Relaxed structures: Fm-3m PbSe(110) on R-3m Sr3P2O8(01-12)

3 cells of PbSe(110) on 2 of Sr3P2O8(01-12), with [1-1-2] along [01-1-1]; the film is strained by +0.8% and −3.4% in the plane and +0.9% along its normal. The learned potential PET-MAD placed the film on the substrate, for up to three pairs of terminations. DFT then relaxed up to 6 Å on each side of the interface, with the rest of the substrate held and the rest of the film rigid, and the same atoms of each slab alone.

The interface (80 O, 20 P, 33 Pb, 33 Se and 30 Sr atoms), relaxed in r2SCAN+rVV10:
196
Lattice="0 7.2728 0 -10.7265 0 0 0 0 60.48" pbc="T T F"
O -8.045 3.683 7.795
O -2.681 3.683 7.795
Sr -5.365 3.048 8.282
Sr -0.002 3.048 8.282
O -8.037 6.2 8.402
O -2.674 6.2 8.402
P -8.043 4.766 8.886
P -2.68 4.766 8.886
O -9.35 1.553 9.728
O -6.74 1.552 9.73
O -3.987 1.553 9.728
O -1.377 1.552 9.73
O -9.318 4.544 9.799
O -6.769 4.541 9.802
O -3.955 4.544 9.799
O -1.406 4.541 9.802
Sr -10.725 6.704 9.904
Sr -5.361 6.704 9.904
P -8.045 1.377 10.537
P -2.682 1.377 10.537
O -8.045 7.269 11.219
O -2.681 7.269 11.219
Sr -10.725 2.969 11.577
Sr -5.362 2.969 11.577
O -8.047 2.47 11.654
O -2.683 2.47 11.654
O -5.364 5.542 12.117
O -0.001 5.542 12.117
Sr -8.044 5.032 12.188
Sr -2.681 5.032 12.188
O -5.363 0.746 12.544
O 0 0.746 12.544
P -5.363 6.643 13.209
P 0 6.643 13.209
O -9.469 3.477 13.896
O -6.621 3.477 13.896
O -4.105 3.477 13.896
O -1.258 3.477 13.896
Sr -8.045 1.34 13.993
Sr -2.682 1.34 13.993
O -9.469 6.476 14.09
O -6.621 6.476 14.09
O -4.105 6.476 14.09
O -1.258 6.476 14.09
P -5.363 3.31 14.778
P 0 3.31 14.778
O -5.363 1.927 15.429
O 0 1.927 15.429
Sr -8.045 4.933 15.725
Sr -2.682 4.933 15.725
O -5.363 4.404 15.868
O 0 4.404 15.868
O -8.045 0.253 16.322
O -2.682 0.253 16.322
Sr -5.363 6.997 16.465
Sr 0 6.997 16.465
O -8.045 2.731 16.761
O -2.682 2.731 16.761
P -8.045 1.348 17.412
P -2.682 1.348 17.412
O -9.303 5.454 18.099
O -6.787 5.454 18.099
O -3.939 5.454 18.099
O -1.424 5.454 18.099
Sr -5.363 3.318 18.196
Sr 0 3.318 18.196
O -9.303 1.181 18.293
O -6.787 1.181 18.293
O -3.939 1.181 18.293
O -1.424 1.181 18.293
P -8.045 5.287 18.98
P -2.682 5.287 18.98
O -8.045 3.904 19.631
O -2.682 3.904 19.631
Sr -5.363 6.911 19.927
Sr 0 6.911 19.927
O -8.045 6.382 20.07
O -2.682 6.382 20.07
O -5.363 2.231 20.524
O 0 2.231 20.524
Sr -8.045 1.702 20.667
Sr -2.682 1.702 20.667
O -5.363 4.709 20.964
O 0 4.709 20.964
P -5.363 3.325 21.615
P 0 3.325 21.615
O -9.469 0.159 22.302
O -6.621 0.159 22.302
O -4.105 0.159 22.302
O -1.258 0.159 22.302
Sr -8.045 5.295 22.399
Sr -2.682 5.295 22.399
O -9.469 3.158 22.496
O -6.621 3.158 22.496
O -4.105 3.158 22.496
O -1.258 3.158 22.496
P -5.362 0.017 23.18
P 0 7.255 23.178
O -0.01 5.867 23.812
O -5.36 5.919 23.867
Sr -8.08 1.591 24.206
Sr -2.639 1.59 24.201
O -5.345 1.126 24.274
O -0.012 1.066 24.28
O -7.992 4.152 24.726
O -2.754 4.195 24.719
Sr -5.368 3.699 24.792
Sr -0.021 3.684 24.854
O -7.944 6.635 25.164
O -2.825 6.658 25.301
P -8.023 5.252 25.833
P -2.724 5.229 25.892
O -9.352 2.118 26.45
O -1.499 2.238 26.427
Sr -5.313 7.091 26.406
O -9.352 5.127 26.59
O -1.385 5.094 26.626
Sr -0.04 7.255 26.585
O -6.862 1.785 26.728
O -6.755 5.033 26.693
O -3.991 4.95 26.736
O -3.902 1.8 27.081
P -8.231 1.836 27.503
P -2.437 1.871 27.624
O -8.587 0.493 28.163
O -1.892 0.557 28.176
Sr -5.571 3.383 28.199
Sr -10.626 3.802 28.197
O -8.171 2.986 28.497
O -2.35 2.96 28.729
Pb -8.128 7.041 30.711
Pb -1.229 1.823 30.785
Se -6.135 2.031 30.964
Se -9.901 4.647 30.986
Se -2.787 6.859 31.097
Pb -4.431 4.526 31.233
Pb -8.1 3.296 32.849
Se -9.796 0.858 32.874
Se -2.635 3.241 32.94
Se -6.28 5.715 32.997
Pb -0.879 5.729 33.028
Pb -4.519 0.849 33.078
Pb -8.103 6.951 35.245
Se -6.305 2.1 35.316
Pb -0.88 2.067 35.331
Se -9.813 4.476 35.294
Pb -4.542 4.513 35.344
Se -2.687 6.929 35.365
Se -9.839 0.866 37.426
Pb -4.476 0.866 37.426
Pb -8.051 3.29 37.426
Se -2.688 3.29 37.426
Se -6.263 5.715 37.426
Pb -0.9 5.715 37.426
Se -6.263 2.078 39.619
Pb -0.9 2.078 39.619
Se -9.839 4.503 39.619
Pb -4.476 4.503 39.619
Pb -8.051 6.927 39.619
Se -2.688 6.927 39.619
Se -9.839 0.866 41.812
Pb -4.476 0.866 41.812
Pb -8.051 3.29 41.812
Se -2.688 3.29 41.812
Se -6.263 5.715 41.812
Pb -0.9 5.715 41.812
Se -6.263 2.078 44.005
Pb -0.9 2.078 44.005
Se -9.839 4.503 44.005
Pb -4.476 4.503 44.005
Pb -8.051 6.927 44.005
Se -2.688 6.927 44.005
Se -9.839 0.866 46.198
Pb -4.476 0.866 46.198
Pb -8.051 3.29 46.198
Se -2.688 3.29 46.198
Se -6.263 5.715 46.198
Pb -0.9 5.715 46.198
Se -6.273 2.077 48.29
Pb -0.89 2.088 48.298
Se -9.849 4.501 48.29
Pb -4.466 4.512 48.298
Pb -8.041 6.936 48.298
Se -2.698 6.925 48.29
Se -9.822 0.851 50.691
Pb -4.484 0.884 50.701
Pb -8.06 3.308 50.701
Se -2.671 3.275 50.691
Se -6.246 5.699 50.691
Pb -0.909 5.733 50.701
Pb -0.785 2.196 52.643
Pb -4.361 4.62 52.643
Pb -7.936 7.045 52.643
Se -6.318 2.049 52.656
Se -9.894 4.473 52.656
Se -2.743 6.897 52.656

The strained slab of Fm-3m PbSe(110) alone (33 Pb and 33 Se atoms), relaxed in r2SCAN+rVV10:
66
Lattice="0 7.2728 0 -10.7265 0 0 0 0 35.84" pbc="T T F"
Se -6.306 2.069 7.076
Pb -0.816 2.178 7.133
Se -9.882 4.493 7.077
Pb -4.391 4.603 7.133
Se -2.731 6.918 7.077
Pb -7.967 7.027 7.133
Pb -4.481 0.895 9.03
Pb -8.057 3.319 9.03
Pb -0.906 5.744 9.031
Se -9.834 0.861 9.06
Se -2.682 3.285 9.06
Se -6.258 5.71 9.06
Se -6.296 2.062 11.444
Se -9.872 4.486 11.444
Se -2.721 6.911 11.444
Pb -0.888 2.1 11.457
Pb -4.463 4.525 11.458
Pb -8.039 6.949 11.458
Se -9.851 0.864 13.542
Pb -4.488 0.864 13.542
Pb -8.063 3.288 13.542
Se -2.7 3.288 13.542
Se -6.276 5.712 13.542
Pb -0.912 5.712 13.542
Se -6.276 2.076 15.735
Pb -0.912 2.076 15.735
Se -9.851 4.5 15.735
Pb -4.488 4.5 15.735
Pb -8.063 6.925 15.735
Se -2.7 6.925 15.735
Se -9.851 0.864 17.928
Pb -4.488 0.864 17.928
Pb -8.063 3.288 17.928
Se -2.7 3.288 17.928
Se -6.276 5.712 17.928
Pb -0.912 5.712 17.928
Se -6.276 2.076 20.121
Pb -0.912 2.076 20.121
Se -9.851 4.5 20.121
Pb -4.488 4.5 20.121
Pb -8.063 6.925 20.121
Se -2.7 6.925 20.121
Se -9.851 0.864 22.314
Pb -4.488 0.864 22.314
Pb -8.063 3.288 22.314
Se -2.7 3.288 22.314
Se -6.276 5.712 22.314
Pb -0.912 5.712 22.314
Se -6.285 2.074 24.406
Pb -0.903 2.085 24.414
Se -9.861 4.498 24.406
Pb -4.478 4.509 24.414
Pb -8.054 6.934 24.414
Se -2.71 6.923 24.406
Se -9.834 0.849 26.806
Pb -4.497 0.882 26.817
Pb -8.072 3.306 26.817
Se -2.683 3.273 26.806
Se -6.259 5.697 26.806
Pb -0.921 5.73 26.817
Se -6.331 2.046 28.772
Pb -0.797 2.194 28.758
Se -9.906 4.47 28.772
Pb -4.373 4.618 28.758
Se -2.755 6.895 28.772
Pb -7.948 7.042 28.758
